Relaxed structures from a DFT study of Co on Al's site in Al3Sc (Pm-3m)

They can include metastable forms and reference structures, such as a clean host or a free molecule. Learned potentials proposed many of the starting structures, and made any amorphous part.

A periodic cell (Al80CoSc27, net moment 1.5 μB), relaxed in r2SCAN:
108
Lattice="12.2589 0 0 0 12.2589 0 0 0 12.2589" pbc="T T T"
Sc 4.08 0.005 0.005
Sc 8.179 0.005 0.005
Al 6.129 2.043 0.002
Sc 4.08 4.081 0.005
Sc 8.179 4.081 0.005
Al 2.04 6.122 0.009
Al 6.129 6.128 0.004
Al 10.219 6.122 0.009
Sc 0 8.173 0.003
Sc 4.081 8.173 0.003
Sc 8.178 8.173 0.003
Al 2.04 10.224 0.009
Al 6.129 10.217 0.004
Al 10.219 10.224 0.009
Al 1.98 2.043 0.081
Al 10.279 2.043 0.081
Al 6.129 0.002 2.043
Al 1.98 0.081 2.043
Al 10.279 0.081 2.043
Co 0 2.043 2.043
Al 4.098 2.043 2.043
Al 8.161 2.043 2.043
Al 1.98 4.005 2.043
Al 10.279 4.005 2.043
Al 6.129 4.085 2.043
Al 0 6.123 2.043
Al 4.076 6.121 2.043
Al 8.183 6.121 2.043
Al 2.04 8.173 2.043
Al 6.129 8.173 2.043
Al 10.219 8.173 2.043
Al 0 10.222 2.043
Al 4.076 10.224 2.043
Al 8.183 10.224 2.043
Al 1.98 2.043 4.005
Al 10.279 2.043 4.005
Sc 4.08 0.005 4.081
Sc 8.179 0.005 4.081
Al 6.129 2.043 4.085
Sc 0 4.095 4.095
Sc 4.08 4.081 4.081
Sc 8.179 4.081 4.081
Al 2.04 6.122 4.077
Al 6.129 6.128 4.083
Al 10.219 6.122 4.077
Sc 0 8.173 4.083
Sc 4.081 8.173 4.084
Sc 8.178 8.173 4.084
Al 2.04 10.224 4.077
Al 6.129 10.217 4.083
Al 10.219 10.224 4.077
Sc 0 12.25 4.095
Al 2.04 0.009 6.122
Al 6.129 0.004 6.128
Al 10.219 0.009 6.122
Al 0 2.043 6.123
Al 4.076 2.043 6.121
Al 8.183 2.043 6.121
Al 2.04 4.077 6.122
Al 6.129 4.083 6.128
Al 10.219 4.077 6.122
Al 0 6.129 6.129
Al 4.085 6.127 6.127
Al 8.174 6.127 6.127
Al 2.042 8.173 6.128
Al 6.129 8.173 6.126
Al 10.217 8.173 6.128
Al 0 10.216 6.129
Al 4.085 10.219 6.127
Al 8.174 10.219 6.127
Sc 0 0.003 8.173
Sc 4.081 0.003 8.173
Sc 8.178 0.003 8.173
Al 2.04 2.043 8.173
Al 6.129 2.043 8.173
Al 10.219 2.043 8.173
Sc 0 4.083 8.173
Sc 4.081 4.084 8.173
Sc 8.178 4.084 8.173
Al 2.042 6.128 8.173
Al 6.129 6.126 8.173
Al 10.217 6.128 8.173
Sc 0 8.173 8.173
Sc 4.09 8.173 8.173
Sc 8.169 8.173 8.173
Al 2.042 10.217 8.173
Al 6.129 10.22 8.173
Al 10.217 10.217 8.173
Al 2.04 0.009 10.224
Al 6.129 0.004 10.217
Al 10.219 0.009 10.224
Al 0 2.043 10.222
Al 4.076 2.043 10.224
Al 8.183 2.043 10.224
Al 2.04 4.077 10.224
Al 6.129 4.083 10.217
Al 10.219 4.077 10.224
Al 0 6.129 10.216
Al 4.085 6.127 10.219
Al 8.174 6.127 10.219
Al 2.042 8.173 10.217
Al 6.129 8.173 10.22
Al 10.217 8.173 10.217
Al 0 10.216 10.216
Al 4.085 10.219 10.219
Al 8.174 10.219 10.219
Sc 0 4.095 12.25
Sc 0 12.25 12.25
